Relaxed crystal structures

La2I3Br3 (P-6), relaxed in r2SCAN+rVV10:
{"group": "P-6", "cell": {"a": 8.346, "c": 4.598}, "sites": [["La", "1a", 0, 0, 0], ["La", "1d", "1/3", "2/3", 0.5], ["I", "3j", 0.022, 0.4177, 0], ["Br", "3k", 0.2545, 0.2454, 0.5]]}

LaF3 (P-3c1), relaxed in r2SCAN+rVV10:
{"group": "P-3c1", "cell": {"a": 7.152, "c": 7.321}, "sites": [["La", "6f", 0.6583, 0, 0.25], ["F", "12g", 0.367, 0.055, 0.0816], ["F", "4d", "1/3", "2/3", 0.1807], ["F", "2a", 0, 0, 0.25]]}

Pb2LaF7 (I4/mmm), relaxed in r2SCAN+rVV10:
{"group": "I4/mmm", "cell": {"a": 4.012, "c": 18.56}, "sites": [["La", "2a", 0, 0, 0], ["Pb", "4e", 0, 0, 0.3328], ["F", "8g", 0, 0.5, 0.0863], ["F", "4d", 0, 0.5, 0.25], ["F", "2b", 0, 0, 0.5]]}

LaInF6 (P21/m), relaxed in r2SCAN+rVV10:
{"group": "P2_1/m", "cell": {"a": 8.218, "b": 4.082, "c": 7.052, "beta": 102.04}, "sites": [["La", "2e", 0.8184, 0.25, 0.8131], ["In", "2e", 0.2747, 0.25, 0.693], ["F", "2e", 0.9901, 0.25, 0.122], ["F", "2e", 0.5287, 0.25, 0.7678], ["F", "2e", 0.021, 0.25, 0.6281], ["F", "2e", 0.2649, 0.25, 0.9865], ["F", "2e", 0.2707, 0.25, 0.3907], ["F", "2e", 0.7117, 0.25, 0.351]]}

LaInF6 (P21/m), relaxed in r2SCAN:
{"group": "P2_1/m", "cell": {"a": 8.257, "b": 4.098, "c": 7.117, "beta": 101.92}, "sites": [["La", "2e", 0.8185, 0.25, 0.8147], ["In", "2e", 0.2752, 0.25, 0.6925], ["F", "2e", 0.9928, 0.25, 0.1188], ["F", "2e", 0.5288, 0.25, 0.7608], ["F", "2e", 0.0221, 0.25, 0.633], ["F", "2e", 0.2674, 0.25, 0.9848], ["F", "2e", 0.2669, 0.25, 0.3916], ["F", "2e", 0.713, 0.25, 0.3454]]}

LaTaO2F4 (P21/m), relaxed in r2SCAN+rVV10:
{"group": "P2_1/m", "cell": {"a": 6.955, "b": 3.852, "c": 8.417, "beta": 101.98}, "sites": [["La", "2e", 0.1797, 0.25, 0.1894], ["Ta", "2e", 0.3252, 0.25, 0.7226], ["O", "2e", 0.5892, 0.25, 0.7269], ["O", "2e", 0.7095, 0.25, 0.2812], ["F", "2e", 0.0167, 0.25, 0.726], ["F", "2e", 0.2337, 0.25, 0.4853], ["F", "2e", 0.3557, 0.25, 0.9585], ["F", "2e", 0.8792, 0.25, 0.9931]]}

LaTaO2F4 (P63/m), relaxed in r2SCAN+rVV10:
{"group": "P6_3/m", "cell": {"a": 14.458, "c": 3.787}, "sites": [["La", "6h", 0.256, -0.0058, 0.25], ["Ta", "6h", 0.5642, 0.3983, 0.25], ["O", "6h", 0.54, 0.3992, 0.75], ["O", "6h", 0.5476, 0.2599, 0.25], ["F", "6h", 0.3918, 0.3125, 0.25], ["F", "6h", 0.4451, 0.0568, 0.25], ["F", "6h", 0.3202, 0.1198, 0.75], ["F", "6h", 0.1961, 0.1289, 0.25]]}

LaTaO2F4 (P63/m), relaxed in r2SCAN:
{"group": "P6_3/m", "cell": {"a": 14.546, "c": 3.794}, "sites": [["La", "6h", 0.2559, -0.007, 0.25], ["Ta", "6h", 0.5653, 0.3988, 0.25], ["O", "6h", 0.5412, 0.3995, 0.75], ["O", "6h", 0.5483, 0.2606, 0.25], ["F", "6h", 0.3932, 0.3131, 0.25], ["F", "6h", 0.4455, 0.0575, 0.25], ["F", "6h", 0.3187, 0.1175, 0.75], ["F", "6h", 0.1983, 0.1294, 0.25]]}

LaTaO2F4 (I4/m), relaxed in r2SCAN+rVV10:
{"group": "I4/m", "cell": {"a": 15.377, "c": 3.834}, "sites": [["La", "8h", 0.3925, 0.1283, 0], ["Ta", "8h", 0.1139, 0.132, 0], ["O", "8h", 0.1311, 0.0123, 0], ["O", "8h", 0.1164, 0.1524, 0.5], ["F", "8h", 0.2401, 0.163, 0], ["F", "8h", 0.27, -0.1094, 0], ["F", "8h", 0.4137, -0.0218, 0], ["F", "8h", 0.3187, 0.0493, 0.5]]}

LaTaO2F4 (C2/m), relaxed in r2SCAN+rVV10:
{"group": "C2/m", "cell": {"a": 7.368, "b": 12.723, "c": 8.447, "beta": 106.7}, "sites": [["La", "2d", 0.5, 0, 0.5], ["La", "4h", 0, 0.1622, 0.5], ["Ta", "2b", 0.5, 0, 0], ["Ta", "4e", 0.25, 0.25, 0], ["O", "4g", 0, 0.2073, 0], ["O", "8j", 0.6629, 0.1071, -0.046], ["F", "4i", 0.6322, 0, 0.2467], ["F", "8j", 0.8216, 0.2204, 0.241], ["F", "4i", 0.8753, 0, 0.5893], ["F", "8j", 0.8384, 0.3384, 0.5193]]}

LaNbO2F4 (P63/m), relaxed in r2SCAN+rVV10:
{"group": "P6_3/m", "cell": {"a": 14.472, "c": 3.778}, "sites": [["La", "6h", 0.0058, 0.2607, 0.25], ["Nb", "6h", 0.5638, 0.3983, 0.25], ["O", "6h", 0.1393, 0.5388, 0.25], ["O", "6h", 0.5493, 0.2611, 0.25], ["F", "6h", 0.12, 0.8001, 0.25], ["F", "6h", 0.1945, 0.1278, 0.25], ["F", "6h", 0.3903, 0.3102, 0.25], ["F", "6h", 0.4442, 0.0584, 0.25]]}
